Relaxed structures from a DFT study of a free-standing (100) film of 6 cation layers cut from antipolar orthorhombic (Pbca) Hf0.5Zr0.5O2; indexed on a 10.0 × 5.2 × 5.1 Å cell, Hf and Zr in alternate planes, with 2 × (O replaced by NH) on each face per 27 Å² cell

They can include metastable forms, forms that only their symmetry keeps from distorting, and reference structures, such as a clean host or a free molecule. Many lattices were held, and may come from another functional. Learned potentials proposed many of the starting structures, and made any amorphous part.

A film (4 H, 6 Hf, 4 N, 20 O and 6 Zr atoms), relaxed in r2SCAN+rVV10:
40
Lattice="5.0634 0 0 0 5.2385 0 0 0 30.6" pbc="T T F"
H 0.512 3.818 7.012
H 4.133 4.584 7.242
N 4.95 4.207 7.708
O 2.386 3.756 8.115
Zr 3.767 2.89 9.261
Hf 1.254 4.943 9.275
O 0.037 1.343 9.912
O 2.556 1.225 9.988
N 5.061 3.904 10.491
O 2.526 3.927 10.646
Hf 1.254 2.418 11.437
Zr 3.845 0.163 11.47
O 0.676 0.668 12.39
O 3.204 1.992 12.357
O 0.686 3.278 13.199
O 3.205 4.614 13.242
Zr 3.818 2.787 14.134
Hf 1.296 5.041 14.154
O 0.002 1.237 15.062
O 2.512 1.359 15.065
O 2.531 3.856 15.535
O 0.021 3.979 15.532
Hf 1.236 2.422 16.443
Zr 3.778 0.168 16.463
O 1.847 0.659 17.399
O 4.39 1.996 17.355
O 1.856 3.288 18.207
O 4.391 4.611 18.241
Zr 3.751 2.782 19.127
Hf 1.279 5.037 19.161
O 0.007 1.308 19.951
N 2.535 1.285 20.106
O 5.04 3.844 20.609
O 2.495 3.963 20.685
Zr 3.829 0.271 21.337
Hf 1.278 2.325 21.322
O 0.149 1.133 22.482
N 2.649 1.593 22.889
H 3.466 1.971 23.353
H 2.026 1.203 23.588

A film (4 H, 6 Hf, 4 N, 20 O and 6 Zr atoms), relaxed in r2SCAN+rVV10:
40
Lattice="5.0634 0 0 0 5.2385 0 0 0 30.8" pbc="T T F"
H 2.162 1.416 7.012
H 3.302 0.398 7.513
N 2.599 1.059 7.863
O 5.009 3.905 8.155
Zr 3.883 2.611 9.211
Hf 1.179 5.063 9.334
N 0.051 1.327 10.085
O 2.481 3.695 10.231
O 2.525 1.02 10.466
O 0.015 3.9 10.762
Hf 1.307 2.389 11.597
Zr 3.899 0.145 11.672
O 0.606 0.734 12.642
O 3.18 2.034 12.57
O 0.636 3.317 13.357
O 3.103 4.586 13.35
Zr 3.82 2.782 14.321
Hf 1.278 5.04 14.352
O 5.057 1.246 15.274
O 2.509 1.355 15.26
O 2.533 3.862 15.713
O 0.016 3.989 15.729
Hf 1.236 2.428 16.637
Zr 3.772 0.176 16.667
O 1.846 0.669 17.6
O 4.391 2.004 17.559
O 1.857 3.3 18.399
O 4.391 4.62 18.442
Zr 3.748 2.79 19.327
Hf 1.275 5.045 19.362
O 0.004 1.317 20.153
N 2.53 1.295 20.307
O 5.036 3.853 20.811
O 2.49 3.974 20.883
Zr 3.825 0.281 21.537
Hf 1.274 2.334 21.524
O 0.145 1.143 22.684
N 2.645 1.606 23.09
H 3.462 1.982 23.556
H 2.021 1.214 23.788

A film (4 H, 6 Hf, 4 N, 20 O and 6 Zr atoms), relaxed in r2SCAN+rVV10:
40
Lattice="5.0634 0 0 0 5.2385 0 0 0 30.9" pbc="T T F"
H 2.134 1.484 6.98
H 3.281 0.453 7.435
N 2.587 1.108 7.814
O 5.009 3.938 8.109
Zr 3.88 2.644 9.164
Hf 1.177 5.098 9.287
N 0.049 1.362 10.04
O 2.481 3.732 10.185
O 2.522 1.055 10.419
O 0.015 3.937 10.715
Zr 3.897 0.178 11.625
Hf 1.305 2.425 11.55
O 3.176 2.069 12.521
O 0.598 0.774 12.603
O 0.631 3.356 13.309
O 3.094 4.621 13.297
Zr 3.821 2.818 14.269
Hf 1.273 5.074 14.31
O 5.049 1.281 15.247
O 2.509 1.393 15.214
O 2.538 3.9 15.654
O 0.015 4.012 15.687
Zr 3.766 0.199 16.632
Hf 1.251 2.455 16.591
O 1.892 0.736 17.59
O 4.492 2.002 17.604
O 1.925 3.392 18.299
O 4.411 4.686 18.378
Zr 3.693 2.798 19.279
Hf 1.219 5.045 19.348
O 2.505 1.319 20.185
O 0.001 3.683 20.485
O 0.038 1.123 20.706
N 2.476 3.982 20.859
Hf 1.345 2.483 21.613
Zr 3.706 0.031 21.733
O 2.577 1.322 22.79
N 5 3.736 23.087
H 4.306 3.082 23.467
H 0.39 4.113 23.92
